Relaxed surfaces of Pb2TiO4 (P42/mbc)

Miller indices refer to the conventional cell with roughly a = 8.7 Å, c = 6.1 Å. A slab's termination, or an adsorbate's site, needn't be the most stable one. Unless it was free, the lattice is the bulk crystal's, which may come from another functional.

A (110) slab (32 O, 16 Pb and 8 Ti atoms), relaxed in r2SCAN with the first 16 atoms held:
56
Lattice="6.0283 0 0 0 12.2849 0 0 0 26.8225" pbc="T T F"
Pb 0 0.081 11.55
Pb 3.014 6.061 11.55
O 0 2.918 11.636
O 3.014 3.224 11.636
O 1.507 9.214 12.3
O 4.521 9.214 12.3
Pb 0 8.004 13.33
Pb 3.014 10.423 13.33
Pb 3.014 1.862 13.492
Pb 0 4.281 13.492
O 1.507 3.071 14.523
O 4.521 3.071 14.523
O 3.014 9.061 15.187
O 0 9.367 15.187
Pb 3.014 6.224 15.273
Pb 0 12.204 15.273
Pb 3.014 7.765 7.796
Pb 0 10.663 7.796
O 1.507 9.214 8.338
O 4.521 9.214 8.338
Pb 3.014 0.348 9.01
Pb 0 5.794 9.01
O 3.014 2.835 9.106
O 0 3.307 9.106
O 3.014 7.881 10.098
O 0 10.546 10.098
O 1.486 1.076 10.341
O 4.542 1.076 10.341
Ti 1.507 3.071 10.27
Ti 4.521 3.071 10.27
O 1.528 5.066 10.341
O 4.5 5.066 10.341
O 0 7.973 10.438
Ti 1.507 9.214 10.374
Ti 4.521 9.214 10.374
O 3.014 10.454 10.438
O 3.014 1.831 16.384
Ti 1.507 3.071 16.449
Ti 4.521 3.071 16.449
O 0 4.312 16.384
O 1.528 7.219 16.482
O 4.5 7.219 16.482
O 1.486 11.209 16.482
O 4.542 11.209 16.482
Ti 1.507 9.214 16.553
Ti 4.521 9.214 16.553
O 0 1.739 16.724
O 3.014 4.404 16.724
O 0 8.978 17.716
O 3.014 9.45 17.716
Pb 0 6.491 17.813
Pb 3.014 11.937 17.813
O 1.507 3.071 18.485
O 4.521 3.071 18.485
Pb 0 1.622 19.027
Pb 3.014 4.52 19.027

A (100) slab (32 O, 16 Pb and 8 Ti atoms), relaxed in r2SCAN with the first 36 atoms held:
56
Lattice="6.0283 0 0 0 8.6868 0 0 0 33.6693" pbc="T T F"
Pb 0 7.313 11.579
Pb 3.014 1.259 11.693
O 1.507 5.729 11.705
O 4.521 5.729 11.705
O 1.507 1.386 13.277
O 4.521 1.386 13.277
Pb 3.014 5.602 13.289
Pb 0 2.97 13.404
O 3.014 7.879 13.638
O 0 7.662 13.855
Ti 1.507 0 14.663
Ti 4.521 0 14.663
O 0 1.024 15.471
O 3.014 0.808 15.687
Pb 0 5.717 15.922
Pb 3.014 3.084 16.037
O 1.507 7.301 16.049
O 4.521 7.301 16.049
O 1.507 2.958 17.62
O 4.521 2.958 17.62
Pb 3.014 7.428 17.632
Pb 0 1.374 17.747
O 3.014 5.152 17.982
O 0 5.368 18.198
Ti 1.507 4.343 19.006
Ti 4.521 4.343 19.006
O 0 3.319 19.814
O 3.014 3.535 20.031
Pb 0 7.313 20.265
Pb 3.014 1.259 20.38
O 1.507 5.729 20.392
O 4.521 5.729 20.392
O 1.507 1.386 21.964
O 4.521 1.386 21.964
Pb 3.014 5.602 21.976
Pb 0 2.97 22.091
Pb 3.014 3.864 7.485
O 1.533 3.042 8.821
O 4.495 3.042 8.821
Pb 0 1.63 9.344
O 3.014 5.191 9.31
O 0 5.314 9.594
Ti 1.51 4.442 10.284
Ti 4.519 4.442 10.284
O 0 3.178 11.071
O 3.014 3.521 11.335
O 3.014 7.864 22.335
O 0 7.521 22.598
Ti 1.51 0.098 23.385
Ti 4.519 0.098 23.385
O 0 0.97 24.075
Pb 0 5.974 24.325
O 3.014 0.848 24.359
O 1.533 7.385 24.848
O 4.495 7.385 24.848
Pb 3.014 8.207 26.184

A (111) slab (48 O, 24 Pb and 12 Ti atoms), relaxed in r2SCAN with the first 34 atoms held:
84
Lattice="10.5736 0 0 3.4369 9.9994 0 0 0 28.2017" pbc="T T F"
O 8.707 2.441 11.652
O 11.369 2.749 11.842
Pb 4.29 5.349 11.893
Pb 6.547 2.385 12.007
O 10.041 4.985 12.057
O 2.129 5.293 12.247
Pb 2.665 1.803 12.797
O 7.801 9.528 12.857
Ti 9.846 3.254 13.025
O 7.416 6.658 13.025
Ti 6.277 8.253 13.025
O 5.139 9.849 13.025
O 4.577 7.227 13.193
Pb 13.552 9.572 13.254
O 6.989 1.215 13.804
O 8.145 3.632 13.994
Pb 11.739 6.091 14.044
O 9.828 1.649 14.208
Pb 9.671 9.189 14.158
O 10.984 4.066 14.398
Pb 7.858 5.708 14.948
O 6.26 8.053 15.009
Ti 8.127 2.027 15.176
O 5.698 5.432 15.176
Ti 4.559 7.027 15.176
O 3.42 8.622 15.176
O 3.036 5.752 15.344
Pb 4.734 3.479 15.405
O 8.707 9.988 15.955
O 7.932 0.296 16.145
Pb 11.426 2.896 16.195
Pb 6.547 9.932 16.309
O 6.604 2.532 16.359
O 9.266 2.84 16.549
O 2.336 5.262 7.43
Pb 6.319 3.736 7.605
Pb 10.741 5.364 7.818
O 5.031 2.052 8.014
O 10.814 9.442 8.459
O 5.033 5.238 8.707
Pb 2.997 1.702 8.848
Ti 6.249 0.715 8.921
O 7.422 2.303 8.999
Ti 3.153 5.395 9.002
O 7.992 9.684 9.033
Pb 5.427 7.615 9.093
O 10.492 3.782 9.399
Pb 9.498 1.801 9.705
O 11.672 6.069 9.714
O 2.743 3.925 10.007
O 3.652 6.898 10.139
Pb 11.382 8.292 10.376
O 6.283 0.473 10.794
O 3.518 1.127 10.899
Ti 11.534 4.444 10.92
O 9.236 7.869 10.874
Ti 7.997 9.413 10.857
O 6.473 8.144 11.019
Pb 8.203 5.953 11.082
Pb 13.207 9.328 17.12
O 4.363 7.137 17.183
Ti 6.439 0.837 17.282
O 3.881 4.154 17.302
Ti 2.839 5.868 17.344
O 12.174 7.412 17.327
O 11.69 4.808 17.407
Pb 10.028 6.989 17.826
O 7.184 8.383 18.063
O 4.657 1.356 18.195
Pb 8.475 3.48 18.497
O 9.738 9.212 18.487
O 7.481 1.499 18.803
Pb 5.409 7.666 19.109
O 10.551 2.978 19.203
O 2.844 5.596 19.169
Ti 7.684 9.886 19.2
Ti 11.724 4.566 19.281
Pb 4.402 3.579 19.353
O 2.366 0.043 19.494
O 10.596 5.839 19.743
O 2.369 3.229 20.188
Pb 10.669 9.916 20.383
Pb 1.08 1.545 20.597
O 5.063 0.019 20.771

A (221) slab (64 O, 32 Pb and 16 Ti atoms), relaxed in r2SCAN with the first 52 atoms held:
112
Lattice="12.2849 0 0 6.1425 13.5312 0 0 0 28.238" pbc="T T F"
O 9.367 4.463 11.596
Pb 12.204 4.424 11.673
O 3.071 6.107 11.689
Ti 3.071 2.532 12.067
O 7.254 2.532 12.067
Ti 9.214 2.532 12.067
O 11.174 2.532 12.067
O 9.214 12.487 12.445
O 9.367 0.601 12.537
Pb 12.204 0.64 12.46
O 4.367 3.944 12.614
Pb 8.004 10.677 12.678
Pb 16.566 10.603 12.823
O 1.775 3.805 12.887
Pb 6.224 7.109 13.041
O 9.061 7.148 12.964
O 15.356 8.793 13.057
Ti 3.071 5.217 13.435
O 7.254 5.217 13.435
Ti 9.214 5.217 13.435
O 11.174 5.217 13.435
O 3.071 1.642 13.813
Pb 6.224 3.325 13.828
O 9.061 3.286 13.905
O 14.06 6.63 13.983
Pb 10.423 13.363 14.047
Pb 14.147 13.289 14.191
O 4.367 6.491 14.255
O 9.367 9.834 14.333
Pb 12.204 9.795 14.41
O 15.356 11.478 14.425
O 7.254 7.903 14.803
Ti 9.214 7.903 14.803
O 11.174 7.903 14.803
Ti 15.356 7.903 14.803
O 3.071 4.328 15.181
Pb 12.204 6.011 15.197
O 9.367 5.972 15.274
Pb 1.862 2.517 15.415
O 4.367 9.315 15.351
Pb 10.423 2.443 15.56
O 14.06 9.176 15.624
O 9.061 12.52 15.701
O 9.214 0.633 15.793
Pb 6.224 12.481 15.778
O 7.254 10.589 16.171
Ti 9.214 10.589 16.171
O 11.174 10.589 16.171
Ti 15.356 10.589 16.171
O 15.356 7.013 16.549
Pb 6.224 8.697 16.565
O 9.061 8.658 16.642
Pb 10.329 12.505 7.737
O 9.117 10.727 7.989
O 16.754 10.577 8.28
Pb 5.102 8.538 8.536
Pb 17.735 12.584 8.639
O 2.914 0.506 8.866
O 15.462 12.643 8.989
Pb 1.618 2.221 9.098
O 13.472 10.512 9.168
O 6.894 9.345 9.449
Ti 15.196 10.755 9.482
Ti 8.329 10.385 9.556
O 10.688 12.333 9.942
O 15.77 8.935 10.074
Pb 6.401 1.672 10.234
O 9.013 1.741 10.292
O 3.069 3.432 10.269
O 7.845 11.984 10.284
Pb 4.522 5.01 10.491
O 17.317 13.243 10.73
Ti 9.312 13.31 10.688
Ti 15.335 13.493 10.68
O 13.367 13.298 10.833
O 9.297 9.562 11.003
Pb 12.447 11.321 10.992
Pb 10.027 7.523 11.079
O 1.72 1.361 11.193
O 15.14 11.388 11.258
Pb 14.24 7.992 11.361
O 4.309 1.191 11.466
O 14.118 11.929 16.772
Pb 4.188 5.128 16.877
O 3.287 1.732 16.98
O 16.708 11.759 17.045
Pb 5.981 1.799 17.246
O 9.131 3.559 17.235
Pb 8.401 5.598 17.159
O 11.203 13.354 17.405
O 7.253 13.409 17.508
Ti 9.235 13.158 17.558
Ti 15.258 13.341 17.55
Pb 13.905 8.11 17.747
O 9.414 11.379 17.946
O 10.583 1.136 17.954
O 15.358 9.688 17.969
Pb 12.027 11.448 18.004
O 2.657 4.186 18.164
O 7.74 0.788 18.296
Ti 10.099 2.735 18.682
Ti 3.232 2.365 18.756
O 11.533 3.775 18.789
O 4.956 2.608 19.07
Pb 16.81 10.899 19.14
O 2.966 0.477 19.249
O 15.514 12.614 19.372
Pb 0.692 0.536 19.599
Pb 13.326 4.582 19.702
O 1.673 2.543 19.958
O 9.311 2.393 20.249
Pb 8.098 0.615 20.501
